Relaxed structures: P63mc AlN(10-10) on P2/c ZnWO4(010)

3 cells of AlN(10-10) on 2 of ZnWO4(010), with [0001] along [001]; the film is strained by +0.3% and −1.4% in the plane and +0.4% along its normal. The learned potential PET-MAD placed the film on the substrate, for up to three pairs of terminations. DFT then relaxed up to 6 Å on each side of the interface, with the rest of the substrate held and the rest of the film rigid, and the same atoms of each slab alone.

The strained slab of P63mc AlN(10-10) alone (42 Al and 42 N atoms), relaxed in r2SCAN+rVV10:
84
Lattice="0.0412 4.9081 0 -9.322 0 0 0 0 30.24" pbc="T T F"
N -8.702 3.89 6.62
N -5.595 3.89 6.62
N -2.488 3.89 6.62
Al -8.726 0.73 6.824
Al -5.619 0.73 6.824
Al -2.512 0.73 6.824
Al -7.15 3.332 7.4
Al -4.043 3.332 7.4
Al -0.935 3.332 7.4
N -7.171 1.444 7.479
N -4.064 1.444 7.479
N -0.957 1.444 7.479
Al -7.172 0.841 9.313
Al -4.064 0.841 9.313
Al -0.957 0.841 9.313
N -7.149 3.873 9.277
N -4.041 3.873 9.277
N -0.934 3.873 9.277
N -8.723 1.423 10.176
N -5.616 1.423 10.176
N -2.509 1.423 10.176
Al -8.704 3.317 10.163
Al -5.597 3.317 10.163
Al -2.489 3.317 10.163
Al -8.725 0.851 11.973
Al -5.617 0.851 11.973
Al -2.51 0.851 11.973
N -8.701 3.871 11.975
N -5.594 3.871 11.975
N -2.487 3.871 11.975
N -7.169 1.417 12.873
N -4.061 1.417 12.873
N -0.954 1.417 12.873
Al -7.15 3.305 12.875
Al -4.043 3.305 12.875
Al -0.936 3.305 12.875
Al -7.171 0.851 14.669
Al -4.064 0.851 14.669
Al -0.956 0.851 14.669
N -7.148 3.871 14.671
N -4.04 3.871 14.671
N -0.933 3.871 14.671
N -8.722 1.417 15.569
N -5.615 1.417 15.569
N -2.508 1.417 15.569
Al -8.704 3.305 15.571
Al -5.597 3.305 15.571
Al -2.489 3.305 15.571
Al -8.725 0.851 17.365
Al -5.617 0.851 17.365
Al -2.51 0.851 17.365
N -8.701 3.871 17.367
N -5.594 3.871 17.367
N -2.487 3.871 17.367
N -7.169 1.417 18.265
N -4.061 1.417 18.265
N -0.954 1.417 18.265
Al -7.15 3.305 18.267
Al -4.043 3.305 18.267
Al -0.936 3.305 18.267
Al -7.171 0.863 20.069
Al -4.064 0.863 20.069
Al -0.957 0.863 20.069
N -7.15 3.878 20.064
N -4.042 3.878 20.064
N -0.935 3.878 20.064
Al -8.705 3.292 20.92
Al -5.598 3.292 20.92
Al -2.491 3.292 20.92
N -8.723 1.415 20.957
N -5.616 1.415 20.957
N -2.509 1.415 20.957
Al -8.725 0.874 22.832
Al -5.618 0.874 22.832
Al -2.51 0.874 22.832
N -8.705 3.895 22.763
N -5.598 3.895 22.763
N -2.491 3.895 22.763
Al -7.154 3.182 23.41
Al -4.047 3.182 23.41
Al -0.939 3.182 23.41
N -7.171 1.433 23.611
N -4.064 1.433 23.611
N -0.956 1.433 23.611
